Relaxed point defects in Y3BiO6 (R-3)

Each is one defect in a periodic cell, named by the atoms that it adds and removes. Nearby atoms may have rearranged, and its site needn't be the most stable one. Unless it was free, the lattice is the bulk crystal's, which may come from another functional.

One interstitial Se atom (Bi6O36SeY18, charge -2), loosely relaxed in r2SCAN:
61
Lattice="4.8427 -8.3878 0 -4.8427 -8.3878 0 0 0 -11.4816" pbc="T T T"
O -1.285 -12.984 -10.756
O -1.029 -9.129 -10.688
O 2.299 -11.588 -10.556
O -0.15 -5.353 -10.622
O 2.954 -7.905 -10.383
O 0.626 -1.612 -10.25
Y 0.66 -7.53 -10.069
Y 1.464 -3.853 -10.112
Y -2.348 -5.44 -10
Bi -0.05 -11.298 -9.603
O -3.823 -7.11 -9.6
Y 3.172 -9.855 -9.452
Y -2.541 -8.855 -8.99
Y -0.974 -14.831 -8.755
O -1.193 -7.091 -8.795
O 1.799 -5.79 -8.815
O 1.054 -9.514 -8.617
O -1.944 -11.072 -8.441
O 0.762 -13.01 -8.347
O 3.325 -8.472 -7.666
Se -0.249 -2.85 -7.658
Bi 0.046 -5.648 -7.39
O -2.901 -8.72 -6.782
O -0.705 -14.712 -6.528
Y 1.483 -9.219 -6.429
Y -2.454 -10.989 -6.181
Y 0.979 -13.331 -6.137
O 0.669 -7.216 -5.976
Bi 4.765 -8.406 -5.823
O -1.682 -5.455 -5.799
O 1.145 -4.511 -5.695
O -0.649 -9.672 -5.64
O 1.907 -11.295 -5.502
Y -1.499 -7.633 -5.208
O -0.956 -12.483 -5.11
Y 2.474 -6.017 -4.962
Y -0.832 -3.559 -4.964
O -3.654 -6.858 -4.685
O 2.674 -8.293 -4.478
O 0.874 -2.045 -4.52
Bi 0.125 -11.01 -3.839
O -1.196 -7.375 -3.052
O 1.953 -5.852 -2.833
O -0.924 -3.664 -2.812
O 0.701 -12.733 -2.478
Y -3.344 -6.518 -2.536
O -1.619 -10.944 -2.371
Y 2.419 -8.118 -2.266
Y 0.914 -2.228 -2.337
O 1.074 -9.915 -1.897
O -0.607 -15.188 -1.826
O -3.157 -8.652 -1.679
Y -1.415 -13.085 -1.499
Bi -0.028 -5.565 -1.489
Y -0.946 -8.973 -1.387
Y 2.359 -11.584 -1.286
O 3.821 -9.71 -1.345
O 1.375 -3.863 -0.874
O 0.753 -7.522 -0.792
O -2.441 -5.573 -0.713
Bi -4.707 -8.2 -0.079

One interstitial Se atom (Bi6O36SeY18), loosely relaxed in r2SCAN:
61
Lattice="4.8427 -8.3878 0 -4.8427 -8.3878 0 0 0 -11.4816" pbc="T T T"
O -1.169 -13.041 -10.7
O 2.013 -11.435 -10.747
O -0.833 -9.287 -10.686
O 0.722 -1.63 -10.307
Y -2.398 -5.297 -10.069
Y 1.518 -3.741 -10.103
Y 0.916 -7.802 -10.034
O 3.139 -8.164 -9.901
O -3.775 -7.053 -9.842
Bi -0.04 -11.245 -9.591
O -0.609 -4.008 -9.423
Y 3.323 -10.336 -9.314
Y -2.435 -8.72 -9.152
O -1.031 -6.928 -9.243
O 1.752 -5.848 -9.095
Y -0.873 -14.657 -8.904
O -2.067 -10.991 -8.469
O 1.18 -9.548 -8.53
O 0.851 -13.08 -8.396
Bi -0.025 -5.504 -7.681
Se 0.224 -1.055 -7.245
O 3.395 -10.441 -7.041
O -2.633 -8.488 -6.918
O -0.798 -14.913 -6.622
Y 1.421 -9.313 -6.323
Y 0.94 -13.36 -6.193
Y -2.368 -10.835 -6.229
O 0.667 -7.152 -6.236
O -1.648 -5.293 -6.032
O 1.055 -4.224 -6.036
O -0.609 -9.573 -5.465
O -1.048 -12.511 -5.37
O 1.702 -11.392 -5.276
Y -1.387 -7.452 -5.277
Y 2.33 -5.866 -5.262
Y -0.883 -3.387 -5.157
Bi -0.046 -16.599 -4.979
O 2.56 -8.28 -4.613
O -3.444 -6.532 -4.584
O 0.96 -1.925 -4.427
Bi -0.024 -11.138 -3.812
O -1.141 -7.356 -3.059
O 2.016 -5.809 -3.061
O -0.844 -3.717 -2.973
Y 2.404 -8.085 -2.382
Y -3.282 -6.455 -2.383
O 0.674 -12.75 -2.296
Y 0.945 -2.256 -2.26
O 1.052 -9.85 -2.193
O -1.677 -10.971 -2.103
O -0.604 -15.205 -1.858
Bi 0.028 -5.621 -1.901
O 3.79 -9.724 -1.523
O -3.127 -8.595 -1.54
Y -1.424 -13.135 -1.431
Y 2.376 -11.516 -1.439
Y -0.897 -8.98 -1.381
O 0.907 -7.478 -0.75
O -2.092 -5.414 -0.762
O 1.262 -4.034 -0.791
Bi -0.001 -16.676 -0.045

One interstitial Se atom (Bi6O36SeY18, charge -1, atomic moments summing to 0.8 μB), loosely relaxed in r2SCAN:
61
Lattice="4.8427 -8.3878 0 -4.8427 -8.3878 0 0 0 -11.4816" pbc="T T T"
O -1.321 -13.056 -10.689
O -1.056 -9.008 -10.671
O 2.286 -11.589 -10.565
O -0.134 -5.368 -10.608
O 2.955 -7.881 -10.358
O 0.627 -1.599 -10.186
Y 0.661 -7.52 -10.072
Y 1.451 -3.849 -10.106
Y -2.33 -5.409 -10.011
Bi -0.064 -11.301 -9.616
O -3.79 -7.078 -9.6
Y 3.153 -9.85 -9.481
Y -2.544 -8.829 -8.977
Y -0.955 -14.803 -8.798
O -1.152 -7.017 -8.675
O 1.762 -5.825 -8.729
O 1.048 -9.525 -8.631
O 0.728 -12.97 -8.371
O -1.946 -11.055 -8.446
Se -0.324 -2.998 -7.749
O 3.396 -8.606 -7.637
Bi 0.058 -5.673 -7.363
O -2.927 -8.754 -6.776
O -0.702 -14.734 -6.569
Y 1.482 -9.247 -6.433
Y 0.975 -13.323 -6.167
Y -2.434 -10.995 -6.183
O 0.658 -7.208 -6.027
O -1.651 -5.479 -5.877
Bi 4.762 -8.387 -5.801
O 1.138 -4.524 -5.721
O -0.648 -9.669 -5.611
O 1.93 -11.305 -5.53
Y -1.514 -7.642 -5.207
O -0.953 -12.493 -5.139
Y 2.497 -5.999 -4.968
Y -0.835 -3.571 -4.955
O -3.636 -6.802 -4.691
O 0.857 -2.074 -4.552
O 2.635 -8.271 -4.503
Bi 0.122 -11.03 -3.814
O -1.196 -7.352 -3.054
O 1.977 -5.837 -2.84
O -0.928 -3.668 -2.818
Y -3.346 -6.501 -2.528
O 0.68 -12.736 -2.433
O -1.612 -10.94 -2.375
Y 0.92 -2.235 -2.353
Y 2.418 -8.112 -2.275
O 1.066 -9.905 -1.917
O -0.603 -15.199 -1.792
O -3.165 -8.648 -1.694
Y -1.42 -13.098 -1.467
Bi -0.021 -5.565 -1.492
Y -0.948 -8.948 -1.387
Y 2.358 -11.574 -1.292
O 3.826 -9.712 -1.334
O 1.382 -3.838 -0.857
O 0.77 -7.518 -0.797
O -2.405 -5.56 -0.721
Bi -4.693 -8.209 -0.083
